Relaxed structures from a DFT study of SiI3CH3 adsorbed on Si-terminated Mo3Si(110)

They can include metastable forms and reference structures, such as a clean host or a free molecule. Learned potentials proposed many of the starting structures, and made any amorphous part.

A slab (CH3I3Mo48Si25), relaxed in rev-vdW-DF2 with the first 32 atoms held:
80
Lattice="11.9807 0 0 -3.9936 11.2955 0 0 0 25" pbc="T T F"
Si 5.99 0 6
Si 9.984 1.412 6
Si 1.997 2.824 6
Si 5.99 4.236 6
Si -1.997 5.648 6
Si 1.997 7.06 6
Si 5.99 8.472 6
Si -1.997 9.884 6
Mo 0.499 0.706 6.865
Mo 3.494 0.706 6.865
Mo -0.499 3.53 6.865
Mo 8.486 3.53 6.865
Mo 4.493 6.354 6.865
Mo 7.488 6.354 6.865
Mo 0.499 9.178 6.865
Mo 3.494 9.178 6.865
Mo 7.987 0.706 7.729
Mo 5.99 2.118 7.729
Mo 3.994 3.53 7.729
Mo 1.997 4.942 7.729
Mo 0 6.354 7.729
Mo -1.997 7.766 7.729
Mo 7.987 9.178 7.729
Mo 5.99 10.589 7.729
Mo 1.498 2.118 8.594
Mo 10.483 2.118 8.594
Mo 6.489 4.942 8.594
Mo 9.485 4.942 8.594
Mo 2.496 7.766 8.594
Mo 5.491 7.766 8.594
Mo -1.498 10.589 8.594
Mo 1.498 10.589 8.594
Si 11.975 0.009 9.446
Si 3.991 1.397 9.432
Si 7.998 2.821 9.446
Si -0.01 4.221 9.437
Si 4.003 5.661 9.436
Si 7.974 7.052 9.432
Si 0.009 8.485 9.436
Si 3.997 9.888 9.457
Mo 6.569 0.772 10.31
Mo 5.444 3.433 10.304
Mo 2.55 3.618 10.314
Mo 1.439 6.271 10.316
Mo -1.432 6.434 10.314
Mo -2.571 9.101 10.304
Mo 6.526 9.275 10.31
Mo 9.433 0.633 10.367
Mo 2 0.71 11.135
Mo 7.99 4.946 11.135
Mo 5.985 6.357 11.149
Mo 0.005 10.586 11.149
Mo 0.003 2.122 11.165
Mo 9.987 3.534 11.165
Mo 3.989 7.761 11.168
Mo 1.994 9.172 11.168
Mo 4.426 2.039 12.066
Mo 0.454 4.878 12.103
Mo 3.523 4.997 12.112
Mo 8.434 7.677 12.066
Mo -0.456 7.811 12.112
Mo 7.56 2.291 12.155
Mo 4.397 10.454 12.204
Mo 7.627 10.715 12.155
Si 6.028 0.109 12.664
Si 2.04 2.877 12.69
Si 5.906 4.203 12.652
Si -1.961 5.707 12.69
Si 1.952 6.996 12.695
Si 6.08 8.543 12.664
Si -2 9.793 12.652
Si 9.96 1.378 12.781
I 7.662 2.863 14.968
I -3.848 10.999 14.967
Si 9.76 1.096 15.215
I 4.269 10.274 15.173
C 10.084 1.545 17.032
H 10.737 2.432 17.047
H 10.597 0.725 17.553
H 9.147 1.79 17.551

A slab (CH3I3Mo48Si25), relaxed in rev-vdW-DF2 with the first 32 atoms held:
80
Lattice="11.9807 0 0 -3.9936 11.2955 0 0 0 25" pbc="T T F"
Si 5.99 0 6
Si 9.984 1.412 6
Si 1.997 2.824 6
Si 5.99 4.236 6
Si -1.997 5.648 6
Si 1.997 7.06 6
Si 5.99 8.472 6
Si -1.997 9.884 6
Mo 0.499 0.706 6.865
Mo 3.494 0.706 6.865
Mo -0.499 3.53 6.865
Mo 8.486 3.53 6.865
Mo 4.493 6.354 6.865
Mo 7.488 6.354 6.865
Mo 0.499 9.178 6.865
Mo 3.494 9.178 6.865
Mo 7.987 0.706 7.729
Mo 5.99 2.118 7.729
Mo 3.994 3.53 7.729
Mo 1.997 4.942 7.729
Mo 0 6.354 7.729
Mo -1.997 7.766 7.729
Mo 7.987 9.178 7.729
Mo 5.99 10.589 7.729
Mo 1.498 2.118 8.594
Mo 10.483 2.118 8.594
Mo 6.489 4.942 8.594
Mo 9.485 4.942 8.594
Mo 2.496 7.766 8.594
Mo 5.491 7.766 8.594
Mo -1.498 10.589 8.594
Mo 1.498 10.589 8.594
Si 11.979 0 9.445
Si 3.986 1.399 9.436
Si 7.987 2.822 9.445
Si -0.002 4.234 9.444
Si 4.001 5.665 9.441
Si 7.977 7.048 9.436
Si 0.013 8.484 9.441
Si 3.989 9.878 9.45
Mo 9.44 0.643 10.348
Mo 6.55 0.789 10.316
Mo 5.44 3.437 10.306
Mo 2.539 3.624 10.307
Mo 1.434 6.264 10.327
Mo -1.423 6.426 10.307
Mo -2.567 9.099 10.306
Mo 6.548 9.262 10.316
Mo 1.992 0.701 11.137
Mo 0.001 2.12 11.146
Mo 9.986 3.531 11.146
Mo 7.984 4.936 11.137
Mo 5.988 6.362 11.154
Mo 3.988 7.761 11.165
Mo 1.994 9.171 11.165
Mo 0.008 10.591 11.154
Mo 4.444 2.04 12.079
Mo 3.534 5.005 12.095
Mo 8.429 7.694 12.079
Mo -0.453 7.824 12.095
Mo 4.44 10.515 12.068
Mo 7.571 2.27 12.169
Mo 0.401 4.803 12.187
Mo 7.604 10.719 12.169
Si 6.057 0.082 12.687
Si 2.067 2.864 12.662
Si 5.912 4.197 12.659
Si -1.982 5.727 12.661
Si 1.929 6.963 12.699
Si 6.045 8.562 12.687
Si -2.007 9.798 12.659
Si 9.973 1.397 12.8
I 7.761 2.91 14.986
I -3.837 11.112 14.986
Si 10.394 1.994 15.134
I -0.071 4.137 15.111
C 10.24 1.776 17.016
H 9.615 0.892 17.213
H 11.23 1.62 17.468
H 9.761 2.657 17.467
